Relaxed point defects in SmSrInS3Se (Pnma)

Each is one defect in a periodic cell, named by the atoms that it adds and removes. Nearby atoms may have rearranged, and its site needn't be the most stable one. Unless it was free, the lattice is the bulk crystal's, which may come from another functional.

One interstitial In atom (In13S36Se12Sm12Sr12, charge +3), loosely relaxed in r2SCAN+rVV10:
85
Lattice="11.6251 0 0 0 11.8292 0 0 0 14.6277" pbc="T T T"
Se 1.565 2.877 0.02
Se 1.562 7.016 0.033
In 11.145 10.894 0.031
Se 2.013 10.863 0.463
S 4.876 2.962 1.383
S 4.869 6.881 1.38
S 4.957 10.838 1.421
Sr 7.072 1.002 1.479
Sr 7.077 4.926 1.464
Sr 7.068 8.847 1.476
In 10.868 3.009 1.605
In 10.864 6.858 1.598
Sm 3.26 0.965 2.432
Sm 3.22 4.92 2.405
Sm 3.251 8.884 2.414
S 0.358 4.927 2.826
S 0.439 1.161 2.976
S 8.695 2.958 2.995
S 8.696 6.907 2.988
S 0.433 8.695 2.974
S 8.625 10.842 3.096
In 11.071 10.843 3.288
S 5.917 0.976 4.276
S 5.997 4.922 4.276
S 5.914 8.872 4.278
S 2.898 2.988 4.428
S 2.898 6.865 4.421
S 2.828 10.835 4.456
Sm 8.812 4.928 5.043
Sm 8.692 1.053 5.118
Sm 8.694 8.798 5.119
In 5.121 2.975 5.645
In 5.121 6.871 5.643
Sr 1.131 4.924 5.731
In 5.101 10.84 5.676
S 10.688 10.843 5.836
Sr 1.265 1.064 5.887
S 10.619 2.933 5.871
S 10.62 6.917 5.873
Sr 1.261 8.785 5.885
Se 7.428 2.954 7.075
Se 7.426 6.904 7.077
Se 7.48 10.839 7.095
Se 4.128 0.971 7.541
Se 4.128 4.92 7.548
Se 4.124 8.867 7.537
S 0.913 4.927 8.625
S 0.891 0.964 8.778
Sr 10.336 2.969 8.756
Sr 10.339 6.883 8.758
S 0.889 8.896 8.772
Sr 10.375 10.841 8.843
In 6.464 0.986 8.988
In 6.404 4.926 9.004
In 6.458 8.859 8.99
Sm 2.745 2.991 9.506
Sm 2.733 6.866 9.514
Sm 2.803 10.838 9.464
S 8.714 0.971 10.223
S 8.653 4.928 10.176
S 8.713 8.872 10.223
S 5.587 2.941 10.332
S 5.576 6.907 10.33
S 5.633 10.839 10.346
S 2.978 0.969 11.52
S 2.961 8.879 11.53
S 11.166 3.105 11.553
S 2.832 4.92 11.587
S 11.191 6.778 11.554
S 11.305 10.869 11.985
Sm 8.332 2.966 12.21
Sm 8.346 6.874 12.222
Sm 8.241 10.825 12.212
In 0.783 1.305 12.581
In 0.762 8.594 12.617
In 0.635 4.938 12.989
Sr 4.455 2.968 13.128
Sr 4.449 6.873 13.125
Sr 4.47 10.833 13.142
S 6.61 0.985 13.202
S 6.627 4.919 13.201
S 6.606 8.84 13.199
Se 9.837 4.974 14.405
Se 9.744 8.777 14.427
Se 9.742 1.181 14.456

One interstitial In atom (In13S36Se12Sm12Sr12, charge +1), loosely relaxed in r2SCAN+rVV10:
85
Lattice="11.6251 0 0 0 11.8292 0 0 0 14.6277" pbc="T T T"
Se 1.681 2.933 0.15
Se 1.685 6.873 0.162
Se 1.709 10.816 0.161
S 4.879 2.945 1.317
Sr 7.119 1.036 1.385
S 4.884 6.923 1.357
Sr 7.111 8.807 1.39
Sr 7.023 4.924 1.493
S 4.927 10.847 1.493
In 11.011 2.975 1.604
In 10.995 6.839 1.612
In 10.977 10.818 1.601
Sm 2.969 1.04 2.118
Sm 2.966 8.804 2.132
Sm 3.117 4.926 2.228
S 8.789 2.998 2.808
S 8.773 6.839 2.829
S 8.705 10.818 2.809
S 0.316 4.91 2.943
S 0.178 0.977 2.959
S 0.174 8.827 2.965
S 2.732 10.828 4.072
S 6.342 1.256 4.204
S 2.946 2.939 4.218
S 6.327 8.7 4.232
S 6.144 4.998 4.348
S 2.953 6.928 4.259
In 5.228 10.895 4.307
Sm 9.125 0.944 4.817
Sm 9.104 8.818 4.835
Sm 9.011 4.866 4.898
In 5.161 3.05 5.626
In 5.142 6.94 5.686
Sr 1.321 0.973 5.773
S 10.773 2.927 5.837
Sr 1.351 4.899 5.773
Sr 1.299 8.812 5.805
S 10.78 10.761 5.837
S 10.729 6.808 5.861
In 5.158 10.92 7.026
Se 7.564 3.31 7.143
Se 7.498 7.294 7.194
Se 7.855 11.448 7.153
Se 3.951 1.448 7.451
Se 4.118 5.084 7.451
Se 3.838 8.661 7.635
S 0.874 0.914 8.677
Sr 10.322 2.909 8.732
S 0.872 4.859 8.66
S 0.771 8.79 8.719
Sr 10.279 6.837 8.75
Sr 10.337 10.809 8.773
In 6.477 4.954 8.945
In 6.723 1.184 9.027
In 6.513 8.703 9.227
Sm 2.601 2.91 9.649
Sm 2.566 6.834 9.638
Sm 2.475 10.735 9.685
S 5.425 10.868 9.903
S 5.525 2.973 10.252
S 8.718 4.904 10.305
S 5.479 6.79 10.348
S 8.836 0.973 10.4
S 8.765 8.869 10.351
S 11.444 2.919 11.545
S 11.441 6.867 11.549
S 11.491 10.8 11.562
S 2.948 0.933 11.66
S 2.925 4.882 11.685
S 2.944 8.821 11.685
Sm 8.581 6.857 12.345
Sm 8.598 2.96 12.354
Sm 8.653 10.82 12.404
In 0.698 0.965 12.891
In 0.668 4.89 12.871
In 0.691 8.814 12.909
S 6.757 0.927 13.133
Sr 4.613 2.924 13.064
Sr 4.579 6.847 13.123
S 6.743 8.875 13.133
Sr 4.607 10.813 13.071
S 6.774 4.903 13.234
Se 9.993 0.95 14.343
Se 9.995 4.907 14.328
Se 9.98 8.84 14.342

One interstitial In atom (In13S36Se12Sm12Sr12, charge +2, atomic moments summing to 0.6 μB), relaxed in r2SCAN+rVV10:
85
Lattice="11.6251 0 0 0 11.8292 0 0 0 14.6277" pbc="T T T"
Se 1.606 2.915 0.053
Se 1.609 6.966 0.067
In 11.051 10.87 0.231
Se 2.024 10.857 0.359
S 4.884 2.972 1.382
S 4.885 6.878 1.379
S 4.994 10.837 1.43
Sr 7.082 1.016 1.466
Sr 7.086 4.926 1.471
Sr 7.085 8.837 1.466
In 10.876 3.004 1.61
In 10.878 6.86 1.607
Sm 3.249 0.958 2.385
Sm 3.181 4.926 2.361
Sm 3.24 8.891 2.373
S 0.33 4.928 2.858
S 0.449 1.196 3.004
S 8.697 2.953 3.004
S 8.7 6.907 2.999
S 0.441 8.664 3.001
S 8.533 10.844 3.14
In 11.011 10.847 3.099
S 5.928 0.987 4.283
S 6.029 4.924 4.292
S 5.932 8.861 4.285
S 2.905 2.993 4.404
S 2.902 6.863 4.399
S 2.837 10.838 4.424
Sm 8.833 4.926 5.047
Sm 8.706 1.049 5.126
Sm 8.71 8.804 5.122
In 5.118 2.979 5.638
In 5.117 6.869 5.636
Sr 1.152 4.926 5.738
In 5.099 10.838 5.653
S 10.691 10.844 5.773
Sr 1.263 1.053 5.864
S 10.629 2.939 5.891
S 10.629 6.914 5.891
Sr 1.26 8.799 5.86
Se 7.429 2.956 7.084
Se 7.429 6.9 7.085
Se 7.479 10.84 7.099
Se 4.115 0.972 7.535
Se 4.115 4.924 7.546
Se 4.112 8.873 7.532
S 0.908 4.927 8.631
S 0.885 0.957 8.759
Sr 10.34 2.967 8.767
Sr 10.342 6.888 8.768
S 0.883 8.903 8.755
Sr 10.366 10.843 8.813
In 6.454 0.99 8.984
In 6.402 4.931 9.001
In 6.452 8.863 8.986
Sm 2.72 2.984 9.529
Sm 2.712 6.875 9.535
Sm 2.783 10.841 9.486
S 8.708 0.971 10.219
S 8.657 4.928 10.179
S 8.708 8.879 10.22
S 5.57 2.946 10.324
S 5.561 6.911 10.324
S 5.607 10.842 10.324
S 2.941 0.971 11.547
S 11.222 3.074 11.554
S 2.848 4.924 11.595
S 11.238 6.799 11.554
S 2.928 8.883 11.556
S 11.258 10.862 12.023
Sm 8.355 2.969 12.22
Sm 8.366 6.88 12.229
Sm 8.277 10.834 12.223
In 0.75 1.249 12.697
In 0.734 8.634 12.72
In 0.636 4.934 12.973
Sr 4.467 2.964 13.124
Sr 4.464 6.885 13.122
Sr 4.494 10.838 13.135
S 6.619 0.985 13.188
S 6.642 4.925 13.203
S 6.619 8.853 13.19
Se 9.738 1.255 14.378
Se 9.862 4.955 14.414
Se 9.747 8.656 14.352

S in place of one Sr atom (In12S37Se12Sm12Sr11, charge +2), loosely relaxed in r2SCAN+rVV10:
84
Lattice="11.6251 0 0 0 11.8292 0 0 0 14.6277" pbc="T T T"
Se 1.656 10.697 0.201
Se 1.651 6.735 0.26
Se 1.699 2.723 0.427
Sr 7.088 0.988 1.443
S 4.924 2.99 1.413
S 4.864 6.894 1.446
S 4.911 10.82 1.376
Sr 7.054 4.93 1.488
Sr 7.032 8.873 1.463
In 10.849 10.652 1.496
In 10.884 2.984 1.571
In 10.966 6.826 1.712
Sm 3.068 4.888 2.324
Sm 3.111 8.881 2.351
Sm 3.299 0.967 2.455
S 0.419 0.82 2.85
S 8.678 6.942 2.902
S 8.723 10.852 2.93
S 8.752 2.919 2.994
S 0.2 8.85 3.005
S 0.13 4.838 3.111
S 5.948 0.994 4.231
S 6.038 4.89 4.339
S 6.099 8.865 4.346
S 2.734 2.94 4.355
S 2.879 6.861 4.414
S 2.918 10.811 4.377
S 11.601 0.893 4.843
Sm 8.841 5.065 4.922
Sm 8.923 8.868 4.926
Sm 8.675 0.948 5.018
In 4.918 2.952 5.51
In 5.139 6.901 5.65
In 5.12 10.827 5.639
Sr 1.333 8.933 5.836
S 10.758 11.037 5.773
Sr 1.23 4.87 5.858
S 10.718 6.961 5.891
S 9.99 3 6.395
Se 7.821 3.019 7.055
Se 7.5 6.869 7.103
Se 7.682 10.753 7.06
Se 4.491 1.06 7.492
Se 4.258 4.857 7.529
Se 4.173 8.88 7.546
S 1.123 1.019 8.544
S 1.013 4.947 8.736
S 0.938 8.878 8.714
Sr 10.39 6.898 8.793
Sr 10.483 10.92 8.82
In 6.55 8.883 8.947
In 6.528 5.047 9.075
In 6.531 0.945 9.16
Sr 10.637 2.929 9.175
Sm 2.847 2.947 9.545
Sm 2.764 6.93 9.623
Sm 2.728 10.857 9.585
S 8.766 8.906 10.242
S 8.771 0.982 10.289
S 5.678 3.013 10.335
S 8.774 4.925 10.287
S 5.563 10.798 10.306
S 5.594 6.968 10.353
S 11.335 6.934 11.637
S 11.369 10.89 11.647
S 2.934 1.001 11.659
S 2.909 4.918 11.678
S 2.888 8.867 11.673
S 11.363 2.956 11.908
Sm 8.476 6.929 12.295
Sm 8.522 10.835 12.342
Sm 8.471 2.978 12.372
In 0.647 8.899 12.924
In 0.753 0.931 13.042
In 0.67 5.034 12.952
Sr 4.542 10.844 13.125
S 6.721 0.987 13.197
Sr 4.542 2.964 13.151
S 6.715 4.957 13.227
Sr 4.528 6.91 13.17
S 6.715 8.888 13.206
Se 9.904 8.766 14.378
Se 9.927 0.884 14.46
Se 9.913 4.891 14.462

S in place of one Sr atom (In12S37Se12Sm12Sr11, charge -2), loosely relaxed in r2SCAN+rVV10:
84
Lattice="11.6251 0 0 0 11.8292 0 0 0 14.6277" pbc="T T T"
Se 1.677 2.946 0.172
Se 1.682 6.891 0.158
Se 1.672 10.866 0.181
S 4.882 2.954 1.398
S 4.883 6.906 1.378
S 4.876 10.883 1.374
Sr 7.058 0.995 1.486
Sr 7.061 4.935 1.488
Sr 7.056 8.876 1.472
In 10.961 2.925 1.66
In 10.984 6.921 1.656
In 10.969 10.859 1.679
Sm 3.126 4.924 2.339
Sm 3.039 1.002 2.387
Sm 3.158 8.903 2.366
S 8.715 2.984 2.904
S 0.286 4.926 2.926
S 8.74 6.895 2.894
S 0.33 8.881 2.936
S 8.698 10.821 2.875
S 0.189 0.986 3.028
S 6.168 1.001 4.34
S 6.058 4.959 4.309
S 5.98 8.894 4.279
S 2.923 2.958 4.358
S 2.856 6.918 4.397
S 2.924 10.888 4.361
Sm 9.038 0.976 4.939
Sm 8.926 4.913 5.031
Sm 8.803 8.831 5.021
In 5.149 2.957 5.596
In 5.111 6.921 5.626
In 5.12 10.906 5.643
Sr 1.233 4.822 5.796
S 10.485 10.717 5.814
S 10.678 2.961 5.883
S 10.699 6.899 5.874
Sr 1.199 9.069 5.854
S 1.535 0.139 7.041
Se 7.509 3.092 7.082
Se 7.475 6.918 7.072
Se 7.442 10.783 7.095
Se 4.102 4.963 7.542
Se 4.106 8.848 7.514
Se 4.35 1.096 7.618
Sr 10.311 3.017 8.739
S 0.92 4.916 8.712
Sr 10.395 10.822 8.721
S 0.901 1.036 8.803
Sr 10.362 6.896 8.781
S 0.886 8.81 8.764
In 6.481 4.946 8.947
In 6.528 1.02 9.022
In 6.477 8.913 8.958
Sm 2.77 10.883 9.414
Sm 2.81 3.029 9.583
Sm 2.71 6.918 9.56
S 8.758 0.983 10.229
S 8.721 4.952 10.266
S 5.575 6.925 10.279
S 8.727 8.881 10.251
S 5.564 10.847 10.321
S 5.632 3.024 10.377
S 2.906 1.007 11.612
S 11.369 2.927 11.577
S 11.341 6.882 11.633
S 2.894 8.886 11.616
S 11.325 10.839 11.628
S 2.903 4.938 11.651
Sm 8.498 2.971 12.31
Sm 8.522 6.911 12.327
Sm 8.513 10.847 12.317
In 0.671 0.969 12.933
In 0.646 4.908 12.94
In 0.669 8.863 12.92
Sr 4.532 2.964 13.139
Sr 4.536 6.923 13.096
Sr 4.513 10.858 13.097
S 6.715 0.992 13.203
S 6.716 4.955 13.226
S 6.717 8.884 13.208
Se 9.908 0.999 14.355
Se 9.916 4.894 14.359
Se 9.93 8.862 14.384

S in place of one Sr atom (In12S37Se12Sm12Sr11, charge +1, atomic moments summing to 0.6 μB), loosely relaxed in r2SCAN+rVV10:
84
Lattice="11.6251 0 0 0 11.8292 0 0 0 14.6277" pbc="T T T"
Se 1.666 6.746 0.231
Se 1.657 10.688 0.184
Se 1.714 2.717 0.41
S 4.952 2.996 1.404
S 4.882 6.91 1.434
S 4.923 10.834 1.379
Sr 7.108 0.997 1.469
Sr 7.08 4.945 1.494
Sr 7.06 8.883 1.475
In 10.851 10.651 1.501
In 10.904 2.992 1.573
In 10.988 6.843 1.712
Sm 3.114 4.89 2.356
Sm 3.128 8.887 2.353
Sm 3.335 0.991 2.495
S 0.451 0.806 2.835
S 8.711 6.937 2.92
S 8.768 2.942 2.989
S 0.238 8.859 2.997
S 8.748 10.883 2.961
S 0.213 4.854 3.052
S 5.979 0.999 4.27
S 6.017 4.917 4.318
S 6.085 8.866 4.336
S 2.825 2.952 4.396
S 2.871 6.87 4.41
S 2.933 10.806 4.384
S 11.6 0.877 4.824
Sm 8.901 8.884 4.939
Sm 8.808 5.056 5.002
Sm 8.733 1.044 5.102
In 5.023 2.965 5.619
In 5.123 6.901 5.645
In 5.139 10.833 5.65
Sr 1.335 8.921 5.84
S 10.773 11.018 5.786
Sr 1.184 4.824 5.86
S 10.703 6.99 5.892
S 10.269 3.126 6.234
Se 7.551 2.996 7.092
Se 7.475 6.89 7.105
Se 7.668 10.773 7.063
Se 4.354 0.996 7.524
Se 4.177 8.879 7.549
Se 4.166 4.905 7.553
S 1.071 1 8.589
S 0.94 8.874 8.718
S 0.972 4.944 8.761
Sr 10.382 6.89 8.791
Sr 10.478 10.901 8.84
In 6.496 4.967 9.021
In 6.527 8.874 8.983
In 6.511 0.976 9.075
Sr 10.545 2.926 9.057
Sm 2.792 2.937 9.561
Sm 2.755 6.909 9.611
Sm 2.749 10.864 9.564
S 8.76 8.889 10.241
S 8.745 0.981 10.279
S 5.621 2.985 10.345
S 8.745 4.917 10.273
S 5.6 6.925 10.34
S 5.599 10.818 10.325
S 11.322 6.929 11.64
S 2.925 0.985 11.663
S 2.9 4.911 11.683
S 2.901 8.866 11.656
S 11.338 10.865 11.669
S 11.372 2.946 11.828
Sm 8.466 6.912 12.287
Sm 8.497 10.834 12.322
Sm 8.485 2.969 12.352
In 0.659 5.01 12.941
In 0.666 8.879 12.932
In 0.735 0.932 13.02
Sr 4.543 10.842 13.127
S 6.727 0.989 13.215
Sr 4.539 2.954 13.152
S 6.72 4.94 13.232
Sr 4.532 6.899 13.158
S 6.711 8.876 13.212
Se 9.921 4.879 14.437
Se 9.899 8.755 14.393
Se 9.935 0.892 14.455

S in place of one Sr atom (In12S37Se12Sm12Sr11, charge -1, atomic moments summing to 0.7 μB), loosely relaxed in r2SCAN+rVV10:
84
Lattice="11.6251 0 0 0 11.8292 0 0 0 14.6277" pbc="T T T"
Se 1.671 2.948 0.169
Se 1.683 6.905 0.167
Se 1.673 10.858 0.186
S 4.882 2.961 1.388
S 4.89 6.915 1.382
S 4.879 10.873 1.38
Sr 7.056 0.999 1.499
Sr 7.066 4.941 1.484
Sr 7.064 8.885 1.486
In 10.967 2.933 1.682
In 10.985 6.927 1.658
In 10.976 10.88 1.689
Sm 3.121 4.934 2.318
Sm 3.127 8.897 2.323
Sm 3.045 1.005 2.365
S 8.715 2.99 2.918
S 0.288 4.937 2.932
S 8.746 6.908 2.909
S 8.719 10.837 2.917
S 0.203 0.997 3.047
S 0.297 8.893 2.962
S 6.159 0.996 4.349
S 2.91 2.963 4.334
S 6.079 4.964 4.307
S 6.073 8.868 4.306
S 2.94 10.881 4.345
S 2.882 6.926 4.378
Sm 9.05 1.004 4.967
Sm 8.918 4.94 5.023
Sm 8.902 8.868 5.014
In 5.123 2.973 5.553
In 5.123 6.914 5.626
In 5.151 10.858 5.591
Sr 1.242 4.836 5.79
Sr 1.252 9.036 5.841
S 10.654 3.009 5.906
S 10.719 6.916 5.881
S 10.602 10.802 5.921
S 1.664 0.259 6.914
Se 7.438 2.997 7.101
Se 7.493 6.923 7.081
Se 7.45 10.851 7.112
Se 4.099 4.967 7.523
Se 4.119 8.879 7.501
Se 4.168 1.071 7.563
S 0.893 0.985 8.71
S 0.906 4.915 8.706
S 0.885 8.837 8.743
Sr 10.288 3.008 8.752
Sr 10.354 6.888 8.786
Sr 10.308 10.784 8.794
In 6.466 4.936 8.949
In 6.516 0.992 8.999
In 6.472 8.886 8.96
Sm 2.749 10.827 9.458
Sm 2.761 3.027 9.597
Sm 2.697 6.904 9.566
S 8.742 0.985 10.261
S 5.562 2.979 10.311
S 8.698 4.938 10.269
S 5.54 6.91 10.268
S 8.7 8.852 10.277
S 5.549 10.845 10.295
S 2.885 0.987 11.594
S 11.388 2.922 11.562
S 11.352 6.887 11.625
S 2.895 8.881 11.621
S 11.334 10.844 11.629
S 2.902 4.938 11.654
Sm 8.524 2.964 12.337
Sm 8.529 6.897 12.348
Sm 8.519 10.841 12.348
In 0.668 0.973 12.947
In 0.647 4.909 12.935
In 0.664 8.865 12.928
Sr 4.533 2.95 13.121
Sr 4.543 6.915 13.1
Sr 4.522 10.855 13.099
S 6.721 0.99 13.207
S 6.715 4.934 13.213
S 6.719 8.876 13.215
Se 9.913 0.996 14.371
Se 9.926 4.896 14.361
Se 9.932 8.865 14.396

S in place of one Sm atom (In12S37Se12Sm11Sr12, charge +1), loosely relaxed in r2SCAN+rVV10:
84
Lattice="11.6251 0 0 0 11.8292 0 0 0 14.6277" pbc="T T T"
Se 1.627 3.102 0.096
Se 1.637 7.069 0.129
Se 1.717 10.949 0.55
S 4.839 10.641 1.347
S 4.924 3.024 1.369
S 4.889 6.803 1.411
In 10.909 3.088 1.493
Sr 7.097 4.876 1.473
Sr 7.054 8.822 1.488
Sr 6.796 0.936 1.611
In 10.781 10.742 1.609
In 10.96 6.877 1.692
Sm 3.129 8.726 2.216
Sm 3.179 4.744 2.356
S 2.301 0.37 2.456
S 8.8 2.85 2.945
S 0.383 0.943 2.987
S 0.284 4.895 2.955
S 8.721 6.884 2.967
S 0.188 8.865 3.003
S 8.682 10.882 2.987
S 2.844 10.933 4.107
S 6.12 4.927 4.348
S 6.09 8.913 4.335
S 2.931 6.904 4.367
S 6.119 0.977 4.452
S 2.928 2.973 4.469
Sm 8.932 4.904 4.993
Sm 8.954 8.867 5.009
Sm 8.871 0.987 5.128
In 5.172 6.916 5.618
In 5.125 2.988 5.655
Sr 1.273 4.938 5.811
Sr 1.234 8.867 5.786
In 5.335 10.856 5.764
Sr 1.325 1.026 5.896
S 10.726 2.921 5.882
S 10.708 6.88 5.899
S 10.749 10.879 5.91
Se 7.497 2.996 7.129
Se 7.493 6.982 7.114
Se 7.619 10.846 7.194
Se 4.096 9.022 7.391
Se 4.135 0.975 7.553
Se 4.144 4.995 7.562
S 0.927 4.917 8.702
S 0.936 8.864 8.715
S 0.93 1.004 8.766
Sr 10.35 2.964 8.786
Sr 10.352 6.901 8.782
Sr 10.416 10.846 8.852
In 6.503 1 9.013
In 6.464 4.952 8.993
In 6.518 8.889 8.99
Sm 2.746 2.974 9.593
Sm 2.705 6.882 9.603
Sm 2.725 10.855 9.599
S 8.691 4.939 10.237
S 8.738 0.975 10.294
S 5.57 2.956 10.32
S 5.528 6.955 10.276
S 8.754 8.886 10.293
S 5.56 10.843 10.296
S 11.257 3.03 11.597
S 2.911 4.936 11.643
S 11.309 6.813 11.585
S 2.885 0.996 11.698
S 2.892 8.892 11.675
S 11.422 10.858 11.762
Sm 8.459 2.967 12.305
Sm 8.468 6.889 12.299
Sm 8.509 10.833 12.356
In 0.605 8.726 12.825
In 0.637 1.161 12.89
In 0.677 4.912 12.946
Sr 4.538 6.901 13.141
Sr 4.575 10.858 13.129
Sr 4.551 2.952 13.172
S 6.709 4.942 13.176
S 6.728 8.857 13.202
S 6.767 0.971 13.284
Se 9.886 5.041 14.411
Se 9.919 8.927 14.386
Se 10.028 1.029 14.466

S in place of one Sm atom (In12S37Se12Sm11Sr12, charge +3), loosely relaxed in r2SCAN+rVV10:
84
Lattice="11.6251 0 0 0 11.8292 0 0 0 14.6277" pbc="T T T"
Se 1.604 6.723 0.075
Se 1.751 2.841 0.546
Se 2.58 10.964 0.61
S 4.702 10.892 1.312
S 4.86 3.142 1.369
S 4.891 6.978 1.398
Sr 7.073 4.967 1.472
Sr 7.077 8.889 1.461
Sr 6.814 1.102 1.641
In 10.824 3.043 1.599
In 10.956 6.902 1.667
In 10.803 10.709 1.717
Sm 3.132 5.025 2.239
S 2.317 1.532 2.467
Sm 3.294 8.921 2.62
S 8.716 6.959 2.93
S 0.398 8.906 2.861
S 0.398 1.015 3.032
S 8.705 2.905 2.963
S 0.193 4.937 2.976
S 8.65 10.908 2.971
S 2.816 2.879 4.139
S 6.048 4.903 4.324
S 5.963 8.906 4.262
S 6.079 0.985 4.435
S 2.876 6.822 4.435
S 2.9 10.87 4.518
Sm 8.917 4.929 4.988
Sm 8.824 8.873 5.061
Sm 8.813 0.991 5.15
In 5.143 6.892 5.636
In 5.278 2.951 5.727
In 5.089 10.849 5.717
Sr 1.18 4.896 5.789
S 10.677 6.923 5.832
Sr 1.221 8.866 5.817
S 10.675 10.858 5.834
Sr 1.288 0.969 5.918
S 10.696 2.912 5.883
Se 7.472 6.908 7.051
Se 7.467 10.817 7.106
Se 7.569 2.99 7.165
Se 4.123 4.83 7.464
Se 4.124 8.819 7.55
Se 4.131 1.061 7.555
S 0.933 4.915 8.698
Sr 10.335 6.903 8.711
S 0.917 8.855 8.704
S 0.92 0.98 8.788
Sr 10.387 2.955 8.801
Sr 10.371 10.826 8.769
In 6.515 0.99 8.989
In 6.454 4.909 8.984
In 6.467 8.851 8.971
Sm 2.747 2.958 9.579
Sm 2.712 6.891 9.573
Sm 2.71 10.818 9.57
S 8.714 4.948 10.195
S 8.705 8.884 10.229
S 5.53 10.856 10.231
S 8.756 0.951 10.272
S 5.547 6.875 10.286
S 5.629 2.935 10.366
S 11.262 6.877 11.496
S 11.422 10.732 11.621
S 2.916 0.984 11.705
S 11.295 2.972 11.693
S 2.883 4.886 11.675
S 2.914 8.867 11.669
Sm 8.396 3.021 12.208
Sm 8.464 6.899 12.235
Sm 8.59 10.826 12.328
In 0.65 0.955 12.708
In 0.591 5.027 12.821
In 0.678 8.681 12.825
Sr 4.705 10.853 12.986
Sr 4.536 6.907 13.137
Sr 4.579 2.942 13.165
S 6.706 4.978 13.191
S 6.792 8.874 13.21
S 6.898 0.981 13.351
Se 9.889 4.792 14.352
Se 10.054 8.817 14.392
Se 10.332 0.745 14.523

S in place of one Sm atom (In12S37Se12Sm11Sr12, charge -1), loosely relaxed in r2SCAN+rVV10:
84
Lattice="11.6251 0 0 0 11.8292 0 0 0 14.6277" pbc="T T T"
Se 1.603 2.998 0.107
Se 1.669 6.826 0.257
S 4.907 3.106 1.367
S 4.866 6.916 1.439
S 4.848 10.715 1.39
In 10.946 3.01 1.523
Sr 7.066 4.945 1.477
Sr 7.037 8.874 1.5
In 10.88 10.737 1.548
Sr 6.793 0.99 1.605
In 10.964 6.869 1.651
Sm 3.001 8.906 2.183
Sm 3.104 4.839 2.29
S 2.487 0.064 2.68
S 0.483 0.762 2.928
S 8.798 2.861 2.932
S 0.184 4.876 3.022
S 8.736 6.912 2.96
S 0.193 8.861 3.003
S 8.724 10.9 2.96
S 2.943 6.935 4.341
S 6.203 4.97 4.367
S 6.181 8.931 4.383
S 2.979 10.79 4.424
S 6.152 1.024 4.454
S 2.953 3.078 4.472
Sm 9.013 4.903 4.947
Sm 8.991 8.894 4.983
Sm 8.913 0.984 5.085
In 5.145 3.041 5.626
In 5.184 6.941 5.591
Sr 1.37 1.05 5.811
Sr 1.298 4.966 5.831
Sr 1.238 8.84 5.818
In 5.338 10.891 5.751
S 10.753 2.912 5.901
S 10.71 6.89 5.944
S 10.782 10.882 5.893
Se 7.519 3.041 7.133
Se 7.498 7.008 7.149
Se 7.63 10.888 7.17
Se 4.116 9.021 7.435
Se 4.162 1.021 7.575
Se 4.146 5.027 7.558
S 0.942 1 8.695
S 0.92 4.929 8.724
S 0.926 8.868 8.717
Sr 10.365 2.967 8.811
Sr 10.368 6.907 8.848
Sr 10.379 10.862 8.801
In 6.494 1.042 9.014
In 6.495 4.978 8.987
In 6.505 8.879 8.997
Sm 2.739 2.972 9.59
Sm 2.726 6.895 9.602
Sm 2.742 10.862 9.57
S 8.707 1.01 10.283
S 5.562 3.004 10.322
S 8.717 4.944 10.282
S 5.537 6.943 10.304
S 8.731 8.881 10.293
S 5.583 10.858 10.3
S 2.875 0.996 11.642
S 11.284 2.948 11.629
S 2.892 4.938 11.645
S 2.9 8.88 11.602
S 11.239 10.884 11.589
S 11.34 6.872 11.69
Sm 8.472 2.981 12.344
Sm 8.46 6.916 12.346
Sm 8.451 10.852 12.326
In 0.597 8.908 12.838
In 0.627 0.977 12.935
In 0.658 4.865 12.98
Sr 4.52 2.96 13.167
S 6.681 4.966 13.183
Sr 4.493 6.918 13.163
S 6.669 8.884 13.199
Sr 4.497 10.864 13.158
S 6.712 0.997 13.272
Se 9.842 4.935 14.406
Se 9.827 8.814 14.419
Se 9.941 0.98 14.473
Se 1.543 10.622 14.591

S in place of one Sm atom (In12S37Se12Sm11Sr12, charge -3), loosely relaxed in r2SCAN+rVV10:
84
Lattice="11.6251 0 0 0 11.8292 0 0 0 14.6277" pbc="T T T"
Se 1.527 3.102 0.038
Se 1.509 10.647 0.029
Se 1.682 6.881 0.321
S 4.86 3.108 1.373
S 4.85 10.721 1.378
In 10.811 3.084 1.499
Sr 7.017 4.958 1.496
S 4.831 6.917 1.495
Sr 7.006 8.859 1.502
In 10.785 10.703 1.484
Sr 6.755 0.996 1.599
In 11.001 6.903 1.687
Sm 3.064 4.823 2.32
Sm 3.041 9.018 2.32
S 1.998 0.901 2.419
S 0.007 0.97 2.708
S 8.663 2.921 2.94
S 8.758 6.9 2.941
S 8.652 10.885 2.939
S 0.167 4.884 3.049
S 0.155 8.922 3.056
S 6.25 4.975 4.406
S 2.957 6.907 4.385
S 6.265 8.835 4.414
S 6.19 0.997 4.471
S 3.077 3.195 4.597
S 3.102 10.587 4.637
Sm 9.058 8.893 4.948
Sm 8.956 0.985 5.036
Sm 9.048 4.903 4.955
Sr 1.453 0.976 5.417
In 5.2 6.909 5.633
In 5.269 3.013 5.671
In 5.296 10.807 5.68
S 10.806 2.908 5.869
Sr 1.309 4.964 5.871
Sr 1.304 8.829 5.88
S 10.806 10.886 5.868
S 10.741 6.894 5.968
Se 7.612 2.997 7.126
Se 7.621 10.819 7.134
Se 7.55 6.908 7.184
Se 4.241 0.983 7.618
Se 4.2 4.969 7.65
Se 4.206 8.812 7.652
S 1.033 0.985 8.524
S 0.959 4.944 8.748
Sr 10.431 2.937 8.773
S 0.959 8.851 8.754
Sr 10.434 10.863 8.773
Sr 10.409 6.897 8.868
In 6.521 0.988 9.001
In 6.547 4.961 9.018
In 6.545 8.835 9.027
Sm 2.787 10.852 9.549
Sm 2.785 2.947 9.554
Sm 2.818 6.896 9.606
S 8.736 0.985 10.239
S 8.777 4.912 10.282
S 8.78 8.884 10.28
S 5.639 2.973 10.356
S 5.691 6.896 10.444
S 5.641 10.83 10.357
S 2.856 0.98 11.62
S 11.28 2.933 11.574
S 2.918 4.933 11.627
S 2.918 8.86 11.62
S 11.271 10.866 11.573
S 11.306 6.893 11.733
Sm 8.43 2.937 12.314
Sm 8.382 6.902 12.302
Sm 8.421 10.863 12.307
In 0.589 0.983 12.945
In 0.631 4.867 12.92
In 0.622 8.919 12.894
Sr 4.469 2.947 13.181
S 6.649 4.93 13.207
Sr 4.468 6.9 13.222
S 6.643 8.874 13.208
Sr 4.463 10.852 13.181
S 6.631 0.985 13.255
Se 9.788 0.974 14.241
Se 9.797 4.951 14.413
Se 9.786 8.812 14.419
